Relaxed structures from a DFT study of Ga on Hf's site next to interstitial H in HfZrO4 (Pc); polar orthorhombic phase, Hf and Zr in alternate (001) planes

They can include metastable forms, forms that only their symmetry keeps from distorting, and reference structures, such as a clean host or a free molecule. Many lattices were held, and may come from another functional. Learned potentials proposed many of the starting structures, and made any amorphous part.

A supercell with the defect (1 Ga, 1 H, 15 Hf, 64 O and 16 Zr atoms, charge -2), relaxed in r2SCAN:
97
Lattice="10.5309 0 -0.0159 -0.0154 5.0511 10.1562 5.2654 -10.1022 -0.008" pbc="T T T"
Hf 5.452 -8.921 -0.001
Hf 8.095 -6.2 0.018
Hf 5.469 -3.873 0
Hf 10.717 -3.901 0.002
Hf 2.815 -1.189 0.001
O 12.004 -5.235 1.224
O 6.702 -0.183 1.232
O 4.074 0.195 1.231
O 9.337 0.186 1.246
O 6.709 -5.227 1.285
O 9.364 -4.879 1.282
O 4.079 -4.849 1.282
O 1.442 -0.162 1.263
O 11.217 -7.941 1.686
O 13.881 -7.234 1.714
O 11.238 -2.819 1.735
O 5.941 -7.919 1.823
O 8.595 -7.216 1.835
O 5.951 -2.867 1.817
O 8.582 -2.167 1.8
O 3.325 -2.144 1.821
Zr 5.101 -1.157 2.531
Zr 10.372 -1.174 2.514
Zr 2.478 1.194 2.535
Zr 7.729 1.25 2.506
Zr 10.436 -6.313 2.636
Zr 5.052 -6.23 2.575
Zr 7.734 -3.86 2.559
Zr 12.99 -3.872 2.567
O 11.516 -4.94 3.637
O 6.408 -5.213 3.833
O 9.005 -4.898 3.842
O 1.201 -0.166 3.815
O 6.512 -0.104 3.816
O 3.851 0.184 3.78
O 9.098 0.229 3.801
O 3.732 -4.932 3.868
O 12.261 -7.482 4.016
O 4.534 -2.197 4.343
O 9.759 -2.173 4.317
O 7.131 -7.904 4.355
O 9.762 -7.266 4.432
O 15.008 -7.276 4.361
O 7.141 -2.825 4.378
O 12.414 -2.783 4.368
Hf 8.027 -6.237 5.087
Hf 5.387 -3.882 5.098
Hf 10.652 -3.842 5.061
Hf 2.816 -1.13 5.06
Hf 8.044 -1.123 5.074
Hf 10.673 1.168 5.061
Ga 13.408 -6.333 5.152
Hf 5.598 1.237 5.151
H 7.523 1.278 5.591
O 11.979 -5.301 6.178
O 6.672 -5.257 6.345
O 9.305 -4.867 6.333
O 14.593 -4.872 6.345
O 11.949 -0.209 6.323
O 9.355 0.11 6.345
O 4.041 0.228 6.319
O 6.568 -0.438 6.413
O 11.217 -2.941 6.899
O 3.314 -2.176 6.864
O 8.593 -2.206 6.863
O 0.675 2.148 6.887
O 3.289 2.905 6.927
O 8.579 2.902 6.928
O 5.905 -2.967 6.952
O 5.895 2.111 6.994
Zr 13.017 -3.93 7.517
Zr 7.72 1.139 7.533
Zr 10.36 -6.224 7.581
Zr 15.623 -6.245 7.603
Zr 7.716 -3.867 7.616
Zr 5.067 -1.2 7.622
Zr 10.383 -1.223 7.623
Zr 2.47 1.174 7.602
O 11.768 -5.256 8.819
O 6.485 -5.247 8.907
O 9.122 -4.879 8.871
O 14.38 -4.859 8.88
O 6.488 -0.196 8.92
O 11.753 -0.195 8.87
O 3.85 0.188 8.895
O 9.127 0.178 8.883
O 12.438 -2.861 9.372
O 9.789 -2.208 9.42
O 1.912 2.181 9.429
O 9.814 2.856 9.445
O 7.187 -2.86 9.465
O 4.544 -2.193 9.451
O 7.176 2.186 9.452
O 4.545 2.868 9.451
Hf 10.713 -3.894 10.088
Hf 13.325 -1.178 10.116
Hf 8.074 3.86 10.133

A supercell with the defect (1 Ga, 1 H, 15 Hf, 64 O and 16 Zr atoms, charge -2), relaxed in HSE06:
97
Lattice="10.5309 0 -0.0159 -0.0154 5.0511 10.1562 5.2654 -10.1022 -0.008" pbc="T T T"
Hf 5.451 -8.915 0.009
Hf 8.093 -6.201 0.024
Hf 5.471 -3.865 0.012
Hf 10.718 -3.895 0.01
Hf 2.813 -1.194 0.011
Hf 8.09 -1.197 -0.009
O 12.022 -5.216 1.223
O 6.718 -0.166 1.243
O 4.089 0.182 1.235
O 6.728 -5.209 1.291
O 4.097 -4.862 1.291
O 9.379 -4.894 1.283
O 1.456 -0.15 1.27
O 9.353 0.173 1.255
O 11.23 -7.923 1.682
O 13.889 -7.249 1.707
O 11.249 -2.804 1.723
O 5.952 -7.902 1.809
O 8.604 -7.234 1.819
O 5.965 -2.848 1.805
O 3.338 -2.163 1.806
O 8.595 -2.186 1.79
Zr 5.094 -1.159 2.54
Zr 10.368 -1.179 2.525
Zr 2.471 1.198 2.545
Zr 7.728 1.255 2.522
Zr 10.424 -6.313 2.637
Zr 5.049 -6.235 2.586
Zr 7.729 -3.857 2.573
Zr 12.987 -3.87 2.577
O 11.492 -4.926 3.625
O 6.385 -5.198 3.835
O 8.984 -4.916 3.843
O 1.178 -0.154 3.818
O 6.494 -0.093 3.824
O 3.819 0.155 3.771
O 9.08 0.211 3.803
O 3.708 -4.952 3.874
O 12.262 -7.482 4.021
O 7.123 -7.894 4.34
O 15.004 -7.294 4.337
O 12.407 -2.774 4.349
O 4.525 -2.212 4.328
O 9.75 -2.187 4.307
O 9.756 -7.282 4.41
O 7.134 -2.814 4.364
Hf 8.028 -6.248 5.1
Hf 5.387 -3.875 5.113
Hf 10.655 -3.84 5.069
Hf 2.814 -1.139 5.071
Hf 8.041 -1.127 5.086
Hf 10.669 1.172 5.07
Ga 13.404 -6.341 5.152
Hf 5.602 1.245 5.166
H 7.531 1.273 5.592
O 11.996 -5.284 6.182
O 9.321 -4.878 6.339
O 11.96 -0.197 6.329
O 4.054 0.218 6.322
O 6.688 -5.246 6.351
O 14.612 -4.866 6.365
O 6.58 -0.426 6.433
O 9.361 0.104 6.35
O 5.925 -2.947 6.939
O 11.234 -2.921 6.885
O 3.331 -2.189 6.854
O 8.607 -2.22 6.853
O 0.688 2.166 6.872
O 3.305 2.888 6.914
O 8.596 2.894 6.906
O 5.912 2.133 6.986
Zr 13.018 -3.929 7.526
Zr 7.719 1.147 7.537
Zr 10.354 -6.223 7.598
Zr 15.619 -6.245 7.612
Zr 7.714 -3.863 7.625
Zr 5.071 -1.199 7.63
Zr 10.378 -1.225 7.631
Zr 2.467 1.174 7.609
O 11.751 -5.239 8.822
O 6.47 -5.232 8.909
O 9.106 -4.889 8.874
O 14.363 -4.875 8.886
O 6.473 -0.181 8.927
O 11.738 -0.183 8.87
O 3.836 0.175 8.894
O 9.111 0.166 8.883
O 7.179 -2.848 9.449
O 12.432 -2.85 9.359
O 4.538 -2.204 9.436
O 9.783 -2.217 9.406
O 1.905 2.193 9.41
O 7.169 2.2 9.436
O 9.806 2.846 9.429
O 4.537 2.86 9.438
Hf 10.714 -3.885 10.101
Hf 13.326 -1.183 10.123

A supercell with the defect (1 Ga, 1 H, 15 Hf, 64 O and 16 Zr atoms, charge -2), relaxed in PBEsol:
97
Lattice="10.5309 0 -0.0159 -0.0154 5.0511 10.1562 5.2654 -10.1022 -0.008" pbc="T T T"
Hf 5.453 -8.922 -0.002
Hf 8.094 -6.2 0.018
Hf 5.469 -3.873 -0.001
Hf 10.716 -3.901 0.002
Hf 2.815 -1.19 0
O 12.001 -5.234 1.232
O 6.7 -0.182 1.238
O 4.072 0.194 1.238
O 6.708 -5.225 1.292
O 9.363 -4.881 1.29
O 4.077 -4.848 1.29
O 1.44 -0.163 1.27
O 9.335 0.186 1.254
O 11.22 -7.938 1.685
O 13.882 -7.235 1.717
O 11.239 -2.819 1.736
O 5.946 -7.916 1.819
O 8.597 -7.219 1.832
O 5.955 -2.863 1.812
O 8.587 -2.172 1.796
O 3.327 -2.149 1.819
Zr 5.097 -1.158 2.53
Zr 10.37 -1.173 2.514
Zr 2.475 1.193 2.534
Zr 7.726 1.246 2.502
Zr 10.431 -6.31 2.632
Zr 5.052 -6.228 2.572
Zr 7.732 -3.859 2.559
Zr 12.987 -3.875 2.569
O 11.52 -4.947 3.643
O 6.411 -5.214 3.837
O 9.007 -4.892 3.846
O 1.2 -0.167 3.819
O 6.509 -0.108 3.815
O 3.85 0.186 3.785
O 9.097 0.232 3.801
O 3.734 -4.931 3.874
O 12.258 -7.495 4.017
O 7.133 -7.907 4.349
O 15.014 -7.274 4.347
O 4.532 -2.195 4.337
O 9.758 -2.166 4.313
O 9.762 -7.262 4.424
O 7.14 -2.823 4.371
O 12.412 -2.785 4.362
Hf 8.028 -6.237 5.087
Hf 5.389 -3.88 5.098
Hf 10.649 -3.839 5.059
Hf 2.815 -1.13 5.059
Hf 8.043 -1.112 5.074
Hf 5.594 1.234 5.147
Hf 10.674 1.17 5.06
Ga 13.403 -6.344 5.15
H 7.538 1.26 5.571
O 11.977 -5.298 6.189
O 9.304 -4.866 6.341
O 11.946 -0.21 6.332
O 4.038 0.227 6.328
O 6.673 -5.255 6.353
O 14.597 -4.864 6.36
O 6.567 -0.433 6.425
O 9.355 0.113 6.354
O 5.911 -2.959 6.949
O 11.22 -2.937 6.898
O 3.316 -2.179 6.861
O 8.596 -2.205 6.862
O 0.682 2.155 6.883
O 3.296 2.9 6.923
O 8.586 2.893 6.918
O 5.907 2.118 6.982
Zr 13.014 -3.931 7.519
Zr 7.717 1.132 7.532
Zr 10.359 -6.224 7.58
Zr 15.621 -6.241 7.602
Zr 7.714 -3.866 7.614
Zr 5.058 -1.199 7.622
Zr 10.38 -1.222 7.623
Zr 2.466 1.173 7.602
O 11.765 -5.257 8.823
O 6.483 -5.247 8.91
O 9.12 -4.879 8.874
O 14.377 -4.861 8.885
O 6.485 -0.199 8.924
O 11.75 -0.195 8.875
O 3.847 0.188 8.899
O 9.124 0.179 8.887
O 12.438 -2.864 9.369
O 4.542 -2.193 9.447
O 9.788 -2.205 9.416
O 1.912 2.178 9.425
O 7.175 2.184 9.441
O 4.545 2.869 9.443
O 9.814 2.857 9.437
O 7.187 -2.863 9.461
Hf 10.712 -3.894 10.086
Hf 13.324 -1.179 10.117
Hf 8.074 3.858 10.132

A supercell with the defect (1 Ga, 1 H, 15 Hf, 64 O and 16 Zr atoms, charge -2), relaxed in RPBE:
97
Lattice="10.5309 0 -0.0159 -0.0154 5.0511 10.1562 5.2654 -10.1022 -0.008" pbc="T T T"
Hf 8.094 -6.201 0.011
Hf 10.715 -3.902 -0.007
O 11.981 -5.254 1.23
O 6.683 -0.201 1.226
O 4.054 0.21 1.228
O 9.318 0.199 1.24
O 6.687 -5.243 1.282
O 9.346 -4.865 1.283
O 4.056 -4.835 1.273
O 1.424 -0.175 1.258
O 11.204 -7.953 1.693
O 13.875 -7.223 1.729
O 5.933 -7.93 1.842
O 5.936 -2.882 1.839
O 11.225 -2.832 1.758
O 8.57 -2.154 1.819
O 3.312 -2.129 1.844
O 8.585 -7.2 1.859
Zr 7.732 -3.864 2.545
Zr 5.098 -1.152 2.52
Zr 10.369 -1.168 2.502
Zr 2.477 1.192 2.524
Zr 7.725 1.241 2.486
Zr 10.441 -6.308 2.627
Zr 5.052 -6.22 2.562
Zr 12.991 -3.875 2.557
O 11.555 -4.972 3.654
O 6.434 -5.234 3.823
O 3.771 -4.895 3.849
O 9.029 -4.875 3.831
O 1.216 -0.182 3.805
O 6.525 -0.119 3.801
O 3.875 0.215 3.779
O 9.108 0.253 3.791
O 12.267 -7.501 4.009
O 9.779 -2.147 4.33
O 15.027 -7.245 4.379
O 7.16 -2.847 4.391
O 12.434 -2.805 4.385
O 4.557 -2.167 4.361
O 1.886 2.176 4.38
O 9.779 -7.239 4.451
Hf 10.654 -3.843 5.048
Hf 2.819 -1.123 5.048
Hf 8.029 -6.231 5.073
Hf 5.387 -3.886 5.078
Hf 8.045 -1.118 5.062
Hf 5.597 1.233 5.139
Hf 10.674 1.169 5.052
Ga 13.397 -6.342 5.155
H 7.53 1.275 5.584
O 11.953 -5.321 6.187
O 6.652 -5.269 6.339
O 9.285 -4.852 6.327
O 14.567 -4.873 6.329
O 11.932 -0.224 6.321
O 9.345 0.119 6.345
O 4.024 0.239 6.318
O 6.552 -0.449 6.399
O 11.2 -2.959 6.919
O 3.295 -2.167 6.883
O 8.578 -2.193 6.885
O 11.193 2.136 6.893
O 3.275 2.916 6.946
O 5.885 -2.983 6.972
O 5.884 2.095 7.009
O 8.564 2.901 6.963
Zr 13.011 -3.935 7.509
Zr 7.714 1.123 7.529
Zr 10.357 -6.223 7.562
Zr 15.617 -6.242 7.59
Zr 7.71 -3.873 7.602
Zr 5.056 -1.203 7.614
Zr 10.379 -1.223 7.614
Zr 2.465 1.169 7.591
O 11.779 -5.278 8.811
O 6.495 -5.266 8.895
O 9.131 -4.866 8.858
O 14.392 -4.844 8.867
O 6.497 -0.217 8.908
O 11.761 -0.211 8.863
O 3.859 0.202 8.886
O 9.137 0.192 8.877
O 12.456 -2.885 9.384
O 9.804 -2.188 9.434
O 1.931 2.155 9.449
O 7.205 -2.883 9.48
O 4.56 -2.172 9.466
O 7.195 2.157 9.471
O 4.564 2.889 9.465
O 9.834 2.878 9.46
Hf 5.438 -3.873 10.144
Hf 10.711 -3.899 10.073
Hf 13.323 -1.177 10.109
Hf 5.45 1.175 10.145
Hf 2.799 3.862 10.146
Hf 8.073 3.858 10.12
